Relaxed structures from a DFT study of interstitial F at the (101)[010] symmetric tilt grain boundary in θ-CuAl2

They can include metastable forms and reference structures, such as a clean host or a free molecule. Learned potentials proposed many of the starting structures, and made any amorphous part.

A periodic cell (Al112Cu56F), relaxed in r2SCAN with the first 28 atoms held:
169
Lattice="9.0021 -3.8423 0 6.0014 7.6847 0 0 0 26.5595" pbc="T T T"
Cu 6.043 -1.487 0
Al 4.078 0.1 0
Al 10.079 0.101 0
Al 1.006 0.968 0
Al 7.007 0.969 0
Cu 3.042 2.355 0
Cu 9.043 2.356 0
Al 7.079 3.943 0
Al 13.08 3.943 0
Al 4.006 4.811 0
Al 10.007 4.811 0
Cu 6.042 6.198 0
Al 8.067 -1.391 1.569
Al 5.066 2.451 1.569
Al 11.068 2.452 1.569
Al 8.067 6.294 1.569
Cu 8.968 -3.787 1.955
Cu 5.968 0.055 1.955
Cu 11.969 0.055 1.955
Cu 8.968 3.897 1.955
Cu 8.968 -3.787 24.604
Cu 5.968 0.055 24.604
Cu 11.969 0.055 24.604
Cu 8.968 3.897 24.604
Al 8.067 -1.391 24.991
Al 5.066 2.451 24.991
Al 11.068 2.452 24.991
Al 8.067 6.294 24.991
Al 2.101 1.589 2.364
Al 8.104 1.589 2.365
Al 5.101 5.431 2.362
Al 11.103 5.432 2.363
Al 3.968 0.083 3.5
Al 9.969 0.082 3.5
Al 6.969 3.923 3.497
Al 12.971 3.926 3.496
Cu 9.005 -2.251 3.807
Cu 6.007 1.588 3.807
Cu 12.006 1.588 3.807
Cu 9.004 5.433 3.806
Al 6.962 -0.758 4.172
Al 3.964 3.084 4.169
Al 9.964 3.088 4.17
Al 6.963 6.93 4.173
Al 2.052 1.591 5.357
Al 8.056 1.589 5.361
Al 5.055 5.429 5.356
Al 11.053 5.431 5.36
Cu 3.012 -0.758 5.69
Cu 9.01 -0.759 5.693
Cu 6.013 3.081 5.689
Cu 12.013 3.086 5.685
Al 8.056 -3.1 6.031
Al 5.062 0.74 6.032
Al 11.061 0.74 6.031
Al 8.062 4.582 6.027
Al 6.97 -0.752 7.231
Al 3.979 3.089 7.223
Al 9.971 3.092 7.225
Al 6.974 6.936 7.216
Cu 3.019 0.75 7.558
Cu 9.019 0.752 7.567
Cu 6.027 4.586 7.558
Cu 12.02 4.591 7.564
Al 3.971 -1.596 7.899
Al 9.975 -1.602 7.901
Al 6.979 2.244 7.909
Al 12.991 2.248 7.877
Al 11.095 0.728 9.027
Al 8.062 -3.073 9.095
Al 5.068 0.743 9.089
Al 8.066 4.595 9.087
Cu 3.029 2.249 9.446
Cu 6.023 6.1 9.427
Cu 6.012 -1.593 9.465
Cu 9.025 2.256 9.463
Al 11.062 3.789 9.748
Al 2.042 -0.062 9.755
Al 8.06 -0.098 9.754
Al 5.083 3.734 9.76
Al 3.909 -1.57 10.887
Al 9.93 -1.57 10.916
Al 6.956 2.234 10.921
Al 12.995 2.255 10.868
Cu 6.07 -0.059 11.342
Cu 3.061 3.788 11.324
Cu 6.041 7.653 11.311
Cu 9.019 3.813 11.354
Al 10.356 1.748 11.483
Al 3.989 1.41 11.649
Al 6.998 5.366 11.626
Al 6.93 -2.462 11.708
Cu 8.979 -2.335 13.292
Al 4.913 -0.889 13.293
Al 7.651 -0.306 13.337
Al 1.908 -0.078 13.329
Cu 5.933 1.509 13.296
Cu 12.017 1.507 13.294
Al 2.145 2.725 13.283
Al 13.984 2.958 13.286
Al 7.605 3.291 13.287
Al 4.898 3.771 13.338
Cu 8.962 5.394 13.291
Al 10.913 3.789 13.362
F 9.006 0.86 13.574
Al 6.918 -2.477 14.895
Al 3.961 1.398 14.937
Al 10.113 1.561 14.94
Al 6.967 5.342 14.949
Cu 9.007 3.805 15.226
Cu 6.027 -0.061 15.265
Cu 3.017 3.788 15.253
Cu 6.025 7.642 15.271
Al 3.893 -1.576 15.688
Al 9.925 -1.592 15.668
Al 6.904 2.252 15.67
Al 12.935 2.254 15.672
Al 2.027 -0.068 16.815
Al 8.036 -0.116 16.822
Al 5.041 3.752 16.803
Al 11.034 3.761 16.792
Cu 5.989 -1.601 17.125
Cu 9 2.238 17.082
Cu 3.009 2.252 17.135
Cu 5.994 6.1 17.14
Al 8.037 -3.083 17.486
Al 5.046 0.745 17.499
Al 11.047 0.742 17.49
Al 8.043 4.589 17.48
Al 3.952 -1.603 18.674
Al 9.963 -1.595 18.672
Al 6.966 2.248 18.658
Al 12.961 2.244 18.677
Cu 2.999 0.748 19.011
Cu 9 0.751 18.996
Cu 6.002 4.589 19.004
Cu 11.995 4.583 19.004
Al 6.956 -0.755 19.344
Al 3.966 3.087 19.345
Al 9.952 3.086 19.329
Al 6.96 6.933 19.348
Al 8.038 -3.097 20.532
Al 5.046 0.743 20.531
Al 11.042 0.743 20.528
Al 8.047 4.582 20.531
Cu 2.998 -0.758 20.876
Cu 9.001 -0.756 20.874
Cu 6.002 3.085 20.873
Cu 11.997 3.084 20.876
Al 2.04 1.591 21.21
Al 8.043 1.589 21.199
Al 5.041 5.432 21.204
Al 11.04 5.429 21.207
Al 6.956 -0.758 22.388
Al 3.96 3.083 22.394
Al 9.956 3.084 22.392
Al 6.954 6.927 22.389
Cu 8.996 -2.253 22.755
Cu 6 1.588 22.753
Cu 11.999 1.587 22.751
Cu 8.997 5.431 22.755
Al 3.964 0.082 23.065
Al 9.964 0.081 23.067
Al 6.963 3.924 23.067
Al 12.963 3.923 23.07
Al 2.098 1.587 24.198
Al 8.099 1.588 24.198
Al 5.099 5.427 24.196
Al 11.099 5.43 24.199

A periodic cell (Al112Cu56F), relaxed in r2SCAN with the first 28 atoms held:
169
Lattice="9.0021 -3.8423 0 6.0014 7.6847 0 0 0 26.5595" pbc="T T T"
Cu 6.043 -1.487 0
Al 4.078 0.1 0
Al 10.079 0.101 0
Al 1.006 0.968 0
Al 7.007 0.969 0
Cu 3.042 2.355 0
Cu 9.043 2.356 0
Al 7.079 3.943 0
Al 13.08 3.943 0
Al 4.006 4.811 0
Al 10.007 4.811 0
Cu 6.042 6.198 0
Al 8.067 -1.391 1.569
Al 5.066 2.451 1.569
Al 11.068 2.452 1.569
Al 8.067 6.294 1.569
Cu 8.968 -3.787 1.955
Cu 5.968 0.055 1.955
Cu 11.969 0.055 1.955
Cu 8.968 3.897 1.955
Cu 8.968 -3.787 24.604
Cu 5.968 0.055 24.604
Cu 11.969 0.055 24.604
Cu 8.968 3.897 24.604
Al 8.067 -1.391 24.991
Al 5.066 2.451 24.991
Al 11.068 2.452 24.991
Al 8.067 6.294 24.991
Al 2.1 1.588 2.364
Al 8.104 1.586 2.364
Al 5.098 5.432 2.364
Al 11.103 5.43 2.362
Al 3.963 0.08 3.496
Al 9.97 0.079 3.503
Al 6.963 3.924 3.494
Al 12.968 3.923 3.499
Cu 9 -2.254 3.805
Cu 6.001 1.587 3.801
Cu 12.001 1.592 3.805
Cu 9.002 5.429 3.806
Al 6.96 -0.758 4.166
Al 3.956 3.086 4.167
Al 9.958 3.082 4.173
Al 6.954 6.924 4.17
Al 2.041 1.585 5.353
Al 8.051 1.586 5.355
Al 5.045 5.425 5.366
Al 11.05 5.429 5.358
Cu 3.001 -0.762 5.686
Cu 9 -0.763 5.689
Cu 6.005 3.084 5.682
Cu 12.005 3.08 5.692
Al 8.054 -3.104 6.029
Al 5.048 0.739 6.024
Al 11.053 0.734 6.023
Al 8.048 4.578 6.027
Al 6.963 -0.754 7.222
Al 3.953 3.064 7.182
Al 9.965 3.086 7.228
Al 6.963 6.93 7.218
Cu 3.005 0.747 7.561
Cu 9.023 0.743 7.564
Cu 6.024 4.582 7.58
Cu 12.013 4.586 7.565
Al 3.982 -1.594 7.885
Al 9.98 -1.596 7.899
Al 6.973 2.218 7.869
Al 12.96 2.259 7.897
Al 8.058 -3.08 9.088
Al 5.063 0.719 9.066
Al 11.031 0.764 9.094
Al 8.099 4.618 9.057
Cu 6.024 -1.602 9.453
Cu 3.032 2.226 9.483
Cu 8.996 2.266 9.459
Cu 6.019 6.131 9.453
Al 4.781 3.959 9.609
Al 8.052 -0.123 9.728
Al 2.053 -0.061 9.75
Al 11.042 3.765 9.769
F 5.922 3.332 10.843
Al 3.984 -1.573 10.911
Al 9.91 -1.58 10.93
Al 12.889 2.304 10.962
Al 7.155 2.055 11.069
Cu 6.027 -0.059 11.331
Cu 2.962 3.793 11.325
Cu 6.018 7.669 11.328
Cu 9.065 3.808 11.352
Al 7.336 5.621 11.612
Al 6.962 -2.45 11.723
Al 9.977 1.424 11.747
Al 3.89 1.338 11.772
Cu 8.982 -2.362 13.306
Al 5.093 -1.007 13.318
Al 11.029 -0.974 13.314
Al 7.964 -0.093 13.333
Cu 5.985 1.491 13.331
Cu 12.042 1.456 13.3
Al 10.985 3.724 13.324
Al 5.168 6.575 13.293
Al 8.022 2.942 13.353
Cu 9.045 5.345 13.354
Al 1.981 -0.061 13.514
Al 4.992 3.725 13.752
Al 6.961 -2.473 14.883
Al 3.963 1.366 14.93
Al 9.963 1.404 14.883
Al 7.016 5.257 14.937
Cu 6.076 -0.056 15.278
Cu 2.996 3.787 15.311
Cu 9.072 3.796 15.296
Cu 6.035 7.632 15.273
Al 3.939 -1.569 15.685
Al 9.914 -1.59 15.673
Al 6.928 2.251 15.704
Al 12.918 2.272 15.655
Al 2.044 -0.083 16.814
Al 8.063 -0.084 16.821
Al 5.036 3.762 16.812
Al 11.063 3.762 16.818
Cu 6.027 -1.591 17.127
Cu 3.008 2.248 17.146
Cu 9.02 2.256 17.135
Cu 6.012 6.096 17.132
Al 8.06 -3.088 17.493
Al 5.056 0.751 17.496
Al 11.054 0.76 17.506
Al 8.063 4.603 17.509
Al 3.979 -1.588 18.678
Al 9.967 -1.594 18.68
Al 6.972 2.25 18.677
Al 12.977 2.255 18.677
Cu 3.006 0.749 19.013
Cu 9.012 0.754 19.011
Cu 6.007 4.593 19.005
Cu 12.015 4.598 19.009
Al 6.97 -0.748 19.349
Al 3.963 3.093 19.356
Al 9.974 3.095 19.351
Al 6.963 6.936 19.353
Al 8.051 -3.094 20.538
Al 5.05 0.746 20.536
Al 11.051 0.75 20.535
Al 8.05 4.587 20.536
Cu 3.006 -0.756 20.879
Cu 9.008 -0.752 20.88
Cu 6.007 3.088 20.876
Cu 12.009 3.091 20.879
Al 2.045 1.59 21.213
Al 8.048 1.593 21.214
Al 5.048 5.435 21.209
Al 11.051 5.434 21.213
Al 6.962 -0.754 22.393
Al 3.962 3.089 22.393
Al 9.964 3.088 22.393
Al 6.962 6.929 22.394
Cu 9.002 -2.25 22.758
Cu 6 1.592 22.757
Cu 12.002 1.593 22.757
Cu 9.002 5.433 22.757
Al 3.965 0.082 23.072
Al 9.966 0.087 23.072
Al 6.965 3.927 23.07
Al 12.967 3.928 23.069
Al 2.098 1.589 24.199
Al 8.1 1.588 24.202
Al 5.098 5.432 24.199
Al 11.102 5.43 24.2

A periodic cell (Al112Cu56F), relaxed in r2SCAN with the first 28 atoms held:
169
Lattice="9.0021 -3.8423 0 6.0014 7.6847 0 0 0 26.5595" pbc="T T T"
Cu 6.043 -1.487 0
Al 4.078 0.1 0
Al 10.079 0.101 0
Al 1.006 0.968 0
Al 7.007 0.969 0
Cu 3.042 2.355 0
Cu 9.043 2.356 0
Al 7.079 3.943 0
Al 13.08 3.943 0
Al 4.006 4.811 0
Al 10.007 4.811 0
Cu 6.042 6.198 0
Al 8.067 -1.391 1.569
Al 5.066 2.451 1.569
Al 11.068 2.452 1.569
Al 8.067 6.294 1.569
Cu 8.968 -3.787 1.955
Cu 5.968 0.055 1.955
Cu 11.969 0.055 1.955
Cu 8.968 3.897 1.955
Cu 8.968 -3.787 24.604
Cu 5.968 0.055 24.604
Cu 11.969 0.055 24.604
Cu 8.968 3.897 24.604
Al 8.067 -1.391 24.991
Al 5.066 2.451 24.991
Al 11.068 2.452 24.991
Al 8.067 6.294 24.991
Al 2.1 1.591 2.362
Al 8.098 1.593 2.362
Al 5.096 5.437 2.364
Al 11.101 5.434 2.367
Al 3.966 0.087 3.498
Al 9.97 0.087 3.489
Al 6.966 3.934 3.497
Al 12.971 3.932 3.504
Cu 9.003 -2.248 3.804
Cu 5.997 1.599 3.807
Cu 12.002 1.599 3.808
Cu 9 5.44 3.804
Al 6.955 -0.752 4.169
Al 3.958 3.097 4.171
Al 9.964 3.099 4.17
Al 6.959 6.934 4.168
Al 8.047 1.607 5.344
Al 2.045 1.6 5.355
Al 5.047 5.446 5.36
Al 11.044 5.439 5.359
Cu 3.002 -0.749 5.689
Cu 9.003 -0.746 5.676
Cu 6.002 3.104 5.688
Cu 12.009 3.098 5.697
Al 8.051 -3.087 6.032
Al 5.04 0.761 6.025
Al 11.056 0.753 6.022
Al 8.049 4.603 6.03
Al 6.949 -0.74 7.195
Al 3.97 3.108 7.226
Al 9.963 3.107 7.213
Al 6.958 6.953 7.231
Cu 9.017 0.769 7.531
Cu 2.993 0.762 7.557
Cu 6.018 4.617 7.567
Cu 12.014 4.609 7.575
Al 3.961 -1.592 7.902
Al 9.97 -1.581 7.883
Al 6.99 2.278 7.878
Al 12.981 2.27 7.909
Al 5.054 0.793 8.991
Al 8.066 -3.054 9.127
Al 11.065 0.763 9.065
Al 8.055 4.597 9.106
Cu 9.012 2.246 9.441
Cu 3.024 2.264 9.447
Cu 6.02 -1.58 9.469
Cu 6.027 6.113 9.467
Al 8.029 -0.064 9.672
Al 2.088 -0.108 9.769
Al 11.055 3.729 9.752
Al 5.056 3.782 9.75
Al 3.943 -1.672 10.924
Al 9.959 -1.588 10.862
Al 6.901 2.27 10.905
Al 12.942 2.253 10.909
Cu 5.777 0.076 11.207
Cu 3.059 3.814 11.319
Cu 9.036 3.756 11.321
Cu 6.081 7.647 11.344
Al 6.843 -2.621 11.672
Al 10.014 1.429 11.654
Al 3.865 1.497 11.74
Al 6.926 5.198 11.716
F 7.485 -0.956 12.305
Al 10.893 -0.808 13.287
Al 4.671 -0.697 13.286
Cu 5.971 1.504 13.291
Cu 12 1.514 13.287
Al 8.08 2.755 13.287
Al 14.019 2.898 13.297
Al 4.921 3.751 13.35
Al 10.952 3.766 13.299
Cu 8.941 5.249 13.295
Cu 9.117 -2.466 13.402
Al 1.946 -0.188 13.353
Al 8.075 -0.089 13.849
Al 3.966 1.465 14.895
Al 10.065 1.479 14.919
Al 6.928 5.168 14.882
Al 6.928 -2.548 14.951
Cu 6.007 -0.113 15.228
Cu 3.043 3.792 15.263
Cu 9.036 3.762 15.262
Cu 6.079 7.566 15.304
Al 3.931 -1.646 15.666
Al 9.93 -1.613 15.68
Al 6.906 2.229 15.663
Al 12.954 2.234 15.674
Al 2.079 -0.13 16.816
Al 8.039 -0.11 16.811
Al 5.048 3.738 16.809
Al 11.06 3.723 16.808
Cu 6.013 -1.612 17.126
Cu 3.014 2.234 17.116
Cu 9.012 2.233 17.125
Cu 6.029 6.054 17.144
Al 8.065 -3.116 17.501
Al 5.054 0.73 17.469
Al 11.062 0.734 17.493
Al 8.061 4.567 17.492
Al 3.969 -1.61 18.671
Al 9.978 -1.611 18.673
Al 6.966 2.222 18.67
Al 12.976 2.23 18.678
Cu 3.014 0.736 19.001
Cu 9.013 0.73 18.998
Cu 6.011 4.567 19.011
Cu 12.008 4.574 19.004
Al 6.963 -0.767 19.344
Al 3.964 3.076 19.343
Al 9.961 3.079 19.348
Al 6.973 6.915 19.35
Al 8.052 -3.111 20.527
Al 5.053 0.731 20.532
Al 11.052 0.732 20.532
Al 8.051 4.574 20.541
Cu 3.008 -0.765 20.877
Cu 9.007 -0.768 20.874
Cu 6.004 3.072 20.877
Cu 12.007 3.076 20.876
Al 2.049 1.579 21.204
Al 8.047 1.578 21.202
Al 5.049 5.42 21.212
Al 11.049 5.423 21.206
Al 6.963 -0.762 22.392
Al 3.961 3.079 22.395
Al 9.959 3.08 22.389
Al 6.962 6.922 22.391
Cu 9.002 -2.259 22.753
Cu 6.002 1.582 22.755
Cu 12.001 1.584 22.755
Cu 9.003 5.427 22.758
Al 3.964 0.078 23.069
Al 9.965 0.077 23.066
Al 6.966 3.917 23.067
Al 12.966 3.919 23.067
Al 2.099 1.585 24.2
Al 8.101 1.585 24.199
Al 5.103 5.425 24.198
Al 11.103 5.427 24.2

A periodic cell (Al112Cu56F), relaxed in r2SCAN with the first 28 atoms held:
169
Lattice="9.0021 -3.8423 0 6.0014 7.6847 0 0 0 26.5595" pbc="T T T"
Cu 6.043 -1.487 0
Al 4.078 0.1 0
Al 10.079 0.101 0
Al 1.006 0.968 0
Al 7.007 0.969 0
Cu 3.042 2.355 0
Cu 9.043 2.356 0
Al 7.079 3.943 0
Al 13.08 3.943 0
Al 4.006 4.811 0
Al 10.007 4.811 0
Cu 6.042 6.198 0
Al 8.067 -1.391 1.569
Al 5.066 2.451 1.569
Al 11.068 2.452 1.569
Al 8.067 6.294 1.569
Cu 8.968 -3.787 1.955
Cu 5.968 0.055 1.955
Cu 11.969 0.055 1.955
Cu 8.968 3.897 1.955
Cu 8.968 -3.787 24.604
Cu 5.968 0.055 24.604
Cu 11.969 0.055 24.604
Cu 8.968 3.897 24.604
Al 8.067 -1.391 24.991
Al 5.066 2.451 24.991
Al 11.068 2.452 24.991
Al 8.067 6.294 24.991
Al 2.101 1.588 2.362
Al 8.101 1.587 2.364
Al 5.103 5.429 2.364
Al 11.099 5.432 2.364
Al 3.966 0.08 3.498
Al 9.965 0.08 3.496
Al 6.969 3.922 3.503
Al 12.965 3.924 3.494
Cu 9.002 -2.256 3.806
Cu 5.999 1.588 3.805
Cu 12.002 1.587 3.801
Cu 9 5.434 3.804
Al 6.953 -0.761 4.17
Al 3.959 3.085 4.166
Al 9.957 3.086 4.167
Al 6.957 6.924 4.173
Al 2.047 1.587 5.358
Al 8.042 1.585 5.353
Al 5.05 5.428 5.355
Al 11.046 5.425 5.366
Cu 3.002 -0.763 5.692
Cu 9.002 -0.762 5.686
Cu 5.999 3.079 5.689
Cu 12.006 3.083 5.682
Al 8.048 -3.106 6.027
Al 5.053 0.739 6.029
Al 11.05 0.739 6.024
Al 8.052 4.576 6.023
Al 6.963 -0.754 7.218
Al 3.961 3.088 7.222
Al 9.954 3.064 7.181
Al 6.964 6.928 7.227
Cu 3.01 0.744 7.565
Cu 9.006 0.747 7.561
Cu 6.022 4.585 7.564
Cu 12.025 4.582 7.579
Al 3.957 -1.584 7.897
Al 9.983 -1.594 7.885
Al 6.979 2.246 7.899
Al 12.974 2.219 7.869
Al 8.098 -3.067 9.056
Al 11.064 0.718 9.065
Al 5.056 0.762 9.088
Al 8.03 4.606 9.094
Cu 6.019 -1.554 9.452
Cu 3.023 2.24 9.453
Cu 9.034 2.226 9.483
Cu 5.996 6.108 9.459
Al 10.782 3.959 9.609
Al 5.051 3.719 9.728
Al 2.039 -0.077 9.769
Al 8.054 -0.061 9.75
F 11.924 3.332 10.842
Al 9.985 -1.573 10.911
Al 6.909 2.262 10.93
Al 3.886 -1.539 10.961
Al 13.157 2.054 11.069
Cu 6.017 -0.016 11.328
Cu 3.025 3.783 11.331
Cu 8.964 3.793 11.325
Cu 6.064 7.65 11.352
Al 7.335 -2.064 11.612
Al 3.961 1.392 11.723
Al 6.977 5.267 11.747
Al 9.892 1.339 11.773
Al 5.163 -1.104 13.293
Al 11.094 -1.006 13.317
Al 1.983 -0.118 13.324
Cu 5.981 1.481 13.306
Cu 11.986 1.491 13.331
Al 8.028 2.869 13.313
Al 4.963 3.749 13.333
Cu 9.041 5.299 13.301
Cu 9.043 -2.339 13.353
Al 14.024 2.94 13.353
Al 7.981 -0.061 13.514
Al 10.992 3.725 13.75
Al 7.014 -2.427 14.935
Al 3.96 1.37 14.883
Al 9.964 1.366 14.929
Al 6.963 5.247 14.883
Cu 6.035 -0.053 15.273
Cu 3.074 3.787 15.278
Cu 8.997 3.787 15.31
Cu 6.071 7.639 15.296
Al 3.915 -1.571 15.655
Al 9.94 -1.569 15.685
Al 6.913 2.252 15.673
Al 12.929 2.251 15.703
Al 2.06 -0.08 16.818
Al 8.045 -0.082 16.814
Al 5.062 3.758 16.82
Al 11.037 3.762 16.812
Cu 6.011 -1.589 17.132
Cu 9.01 2.248 17.146
Cu 3.026 2.251 17.126
Cu 6.019 6.098 17.135
Al 8.063 -3.082 17.509
Al 5.059 0.755 17.493
Al 11.058 0.751 17.495
Al 8.053 4.603 17.506
Al 3.974 -1.587 18.677
Al 9.98 -1.588 18.678
Al 6.966 2.248 18.68
Al 12.973 2.25 18.677
Cu 9.007 0.749 19.013
Cu 3.012 0.756 19.009
Cu 6.011 4.597 19.011
Cu 12.008 4.593 19.005
Al 3.969 3.095 19.349
Al 6.963 -0.749 19.353
Al 9.964 3.093 19.356
Al 6.973 6.938 19.351
Al 8.05 -3.097 20.536
Al 5.05 0.748 20.538
Al 11.052 0.746 20.536
Al 8.05 4.593 20.535
Cu 3.007 -0.751 20.879
Cu 9.007 -0.756 20.879
Cu 6.007 3.091 20.88
Cu 12.008 3.088 20.876
Al 2.048 1.592 21.213
Al 8.046 1.59 21.213
Al 5.047 5.436 21.214
Al 11.049 5.436 21.209
Al 6.962 -0.755 22.393
Al 3.961 3.089 22.393
Al 9.963 3.089 22.393
Al 6.963 6.93 22.393
Cu 9.002 -2.252 22.757
Cu 6.001 1.592 22.758
Cu 12.002 1.592 22.757
Cu 9.001 5.435 22.757
Al 3.965 0.085 23.069
Al 9.966 0.082 23.072
Al 6.965 3.929 23.072
Al 12.966 3.927 23.07
Al 2.1 1.588 24.199
Al 8.099 1.589 24.199
Al 5.099 5.43 24.202
Al 11.099 5.432 24.199

A slab (Al112Cu56F), relaxed in r2SCAN with the first 28 atoms held:
169
Lattice="9.0021 -3.8423 0 6.0014 7.6847 0 0 0 38.04" pbc="T T F"
Cu 5.957 0.001 16.125
Cu 11.958 0.001 16.125
Cu 8.958 3.843 16.125
Cu 14.96 3.843 16.125
Al 8.061 -1.443 16.526
Al 5.061 2.399 16.526
Al 11.062 2.399 16.526
Al 8.061 6.241 16.526
Cu 6.03 -1.553 18.077
Al 4.078 0.04 18.078
Al 10.079 0.041 18.078
Al 1.004 0.894 18.084
Al 7.005 0.895 18.084
Cu 3.03 2.289 18.077
Cu 9.031 2.29 18.077
Al 7.079 3.883 18.078
Al 13.08 3.883 18.078
Al 4.005 4.737 18.084
Al 10.006 4.737 18.084
Cu 6.03 6.132 18.077
Al 8.042 -1.456 19.645
Al 5.041 2.386 19.645
Al 11.043 2.386 19.645
Al 8.042 6.228 19.645
Cu 5.951 -0.002 20.035
Cu 11.953 -0.001 20.035
Cu 8.952 3.841 20.035
Cu 14.954 3.84 20.035
F 9.677 2.205 5.116
Al 7.337 -2.086 6.482
Al 10.33 1.559 6.527
Al 4.276 1.665 6.531
Al 7.308 5.637 6.488
Cu 5.986 -0.034 6.772
Cu 3.041 3.765 6.816
Cu 14.973 3.83 6.761
Cu 8.923 3.886 6.811
Al 10.043 -1.569 7.108
Al 13.017 2.24 7.134
Al 4.002 -1.538 7.152
Al 6.938 2.253 7.245
Al 2.008 -0.075 8.321
Al 8.052 -0.098 8.28
Al 11.035 3.751 8.281
Al 5.011 3.755 8.352
Cu 9.036 2.207 8.589
Cu 6.013 -1.624 8.651
Cu 3.01 2.2 8.698
Cu 6.011 6.07 8.658
Al 8.02 -3.142 8.994
Al 5.045 0.688 9.042
Al 8.016 4.549 9.029
Al 11.062 0.665 9.068
Al 3.969 -1.654 10.184
Al 9.951 -1.664 10.185
Al 6.986 2.211 10.186
Al 12.971 2.214 10.167
Cu 2.989 0.674 10.545
Cu 8.991 0.695 10.505
Cu 5.978 4.544 10.544
Cu 11.988 4.533 10.521
Al 6.961 -0.808 10.845
Al 9.951 3.039 10.822
Al 3.951 3.027 10.891
Al 6.944 6.885 10.87
Al 8.03 -3.152 12.047
Al 11.024 0.691 12.048
Al 8.043 4.519 12.041
Al 5.04 0.673 12.053
Cu 2.991 -0.819 12.405
Cu 8.988 -0.807 12.39
Cu 5.995 3.027 12.396
Cu 11.984 3.029 12.384
Al 2.019 1.527 12.726
Al 8.038 1.537 12.719
Al 5.034 5.387 12.728
Al 11.036 5.376 12.72
Al 6.944 -0.812 13.907
Al 3.943 3.027 13.907
Al 9.948 3.028 13.913
Al 6.947 6.873 13.918
Cu 8.982 -2.307 14.271
Cu 5.985 1.532 14.271
Cu 11.988 1.533 14.264
Cu 8.989 5.37 14.27
Al 3.949 0.021 14.596
Al 9.949 0.026 14.588
Al 6.954 3.862 14.588
Al 12.954 3.863 14.585
Al 2.079 1.534 15.718
Al 8.086 1.533 15.721
Al 5.085 5.376 15.716
Al 11.089 5.372 15.722
Al 2.077 1.534 20.45
Al 8.08 1.534 20.449
Al 5.078 5.377 20.451
Al 11.081 5.375 20.451
Al 3.946 0.029 21.575
Al 9.947 0.029 21.576
Al 6.946 3.871 21.574
Al 12.949 3.871 21.577
Cu 8.983 -2.308 21.894
Cu 5.982 1.534 21.893
Cu 11.983 1.534 21.894
Cu 8.983 5.377 21.893
Al 6.943 -0.811 22.25
Al 3.942 3.031 22.249
Al 9.944 3.031 22.249
Al 6.942 6.873 22.249
Al 2.035 1.533 23.433
Al 8.037 1.533 23.433
Al 5.035 5.376 23.433
Al 11.037 5.375 23.433
Cu 2.988 -0.814 23.775
Cu 8.99 -0.814 23.775
Cu 5.989 3.029 23.774
Cu 11.99 3.029 23.776
Al 8.037 -3.157 24.122
Al 5.037 0.686 24.121
Al 11.038 0.686 24.122
Al 8.037 4.528 24.12
Al 6.952 -0.807 25.311
Al 3.952 3.035 25.311
Al 9.952 3.035 25.311
Al 6.952 6.877 25.311
Cu 2.99 0.691 25.638
Cu 8.992 0.691 25.638
Cu 5.991 4.533 25.638
Cu 11.992 4.534 25.639
Al 3.955 -1.652 25.987
Al 9.956 -1.652 25.987
Al 6.956 2.19 25.987
Al 12.957 2.19 25.986
Al 8.044 -3.146 27.167
Al 5.043 0.696 27.167
Al 11.045 0.697 27.167
Al 8.044 4.538 27.166
Cu 6.006 -1.654 27.507
Cu 3.005 2.187 27.507
Cu 9.006 2.188 27.507
Cu 6.006 6.03 27.506
Al 2.038 -0.155 27.85
Al 8.039 -0.154 27.849
Al 5.038 3.688 27.849
Al 11.039 3.689 27.85
Al 3.979 -1.653 29.034
Al 9.979 -1.654 29.032
Al 6.979 2.19 29.033
Al 12.98 2.189 29.033
Cu 5.994 -0.124 29.372
Cu 2.993 3.718 29.372
Cu 8.994 3.719 29.372
Cu 5.994 7.56 29.372
Al 6.977 -2.429 29.732
Al 3.976 1.413 29.732
Al 9.977 1.413 29.732
Al 6.978 5.256 29.732
Al 1.998 -0.08 30.886
Al 7.998 -0.08 30.887
Al 4.998 3.763 30.885
Al 10.999 3.763 30.885
Cu 9.021 -2.378 31.267
Cu 6.021 1.465 31.267
Cu 12.022 1.464 31.267
Cu 9.022 5.307 31.269
Al 4.678 -0.603 31.533
Al 10.677 -0.602 31.532
Al 7.678 3.24 31.532
Al 13.679 3.24 31.532
